Relaxed surfaces of Rh2LiO4 (P2/m)

Miller indices refer to the conventional cell with roughly a = 5.3 Å, b = 3.1 Å, c = 5.0 Å, beta = 110.8°. A slab's termination, or an adsorbate's site, needn't be the most stable one. Unless it was free, the lattice is the bulk crystal's, which may come from another functional.

A (001) slab (6 Li, 24 O and 12 Rh atoms), relaxed in r2SCAN with the first 16 atoms held:
42
Lattice="6.0807 0 0 -3.0403 5.2844 0 0 0 28.5345" pbc="T T F"
Li -1.52 2.901 11.901
Li 1.52 2.901 11.901
O 0 2.121 13.234
O 3.04 2.121 13.234
O -1.52 4.742 13.313
O 1.52 4.742 13.313
Rh 1.52 1.225 14.267
Rh 4.561 1.225 14.267
Rh 0 3.867 14.267
Rh 3.04 3.867 14.267
O -1.52 2.992 15.222
O 1.52 2.992 15.222
O 0 0.33 15.301
O 3.04 0.33 15.301
Li -1.52 4.834 16.633
Li 1.52 4.834 16.633
Li 4.56 1.063 7.536
O -0.04 0.205 8.523
O 3.08 0.205 8.524
O -1.52 2.831 8.494
O 1.521 2.866 8.663
Rh -0.01 1.965 9.537
Rh 3.051 1.965 9.537
Rh -1.52 4.611 9.51
Rh 1.52 4.612 9.587
O 1.52 1.087 10.471
O 4.561 1.11 10.535
O -0.029 3.705 10.574
O 3.069 3.705 10.574
O 1.521 1.34 18
O -0.029 4.03 17.96
O 3.069 4.029 17.96
O 4.561 1.363 18.064
Rh 1.52 3.122 18.947
Rh 0.01 0.485 18.998
Rh 3.031 0.485 18.998
Rh -1.52 3.124 19.024
O 1.521 4.868 19.871
O 0.04 2.246 20.011
O 3 2.246 20.011
O -1.52 4.904 20.04
Li 1.52 1.388 20.998

A (001) slab (6 Li, 24 O and 12 Rh atoms, net moment 1 μB), relaxed in r2SCAN with the first 14 atoms held:
42
Lattice="6.0807 0 0 -3.0403 5.2844 0 0 0 27.202" pbc="T T F"
O 0 2.121 11.901
O 3.04 2.121 11.901
O -1.52 4.742 11.98
O 1.52 4.742 11.98
Rh 1.52 1.225 12.935
Rh 4.561 1.225 12.935
Rh 0 3.867 12.935
Rh 3.04 3.867 12.935
O -1.52 2.992 13.889
O 1.52 2.992 13.889
O 0 0.33 13.968
O 3.04 0.33 13.968
Li -1.52 4.834 15.301
Li 1.52 4.834 15.301
O -1.52 2.91 7.241
O 1.52 2.91 7.241
O 0 0.216 7.291
O 3.04 0.216 7.291
Rh 0 2.004 8.138
Rh 3.04 2.004 8.138
Rh -1.52 4.636 8.21
Rh 1.52 4.636 8.21
O 1.52 1.16 9.153
O 4.56 1.16 9.153
O 0 3.707 9.232
O 3.04 3.707 9.232
Li -1.52 2.748 10.522
Li 1.52 2.748 10.522
O 1.52 1.356 16.721
O 4.56 1.356 16.721
O 0 4.01 16.651
O 3.04 4.01 16.651
Rh 0 0.47 17.669
Rh 3.04 0.47 17.669
Rh -1.52 3.129 17.684
Rh 1.52 3.129 17.684
O -1.52 4.899 18.724
O 1.52 4.899 18.724
O 0 2.208 18.798
O 3.04 2.208 18.798
Li 1.52 1.343 19.573
Li 4.561 1.343 19.573
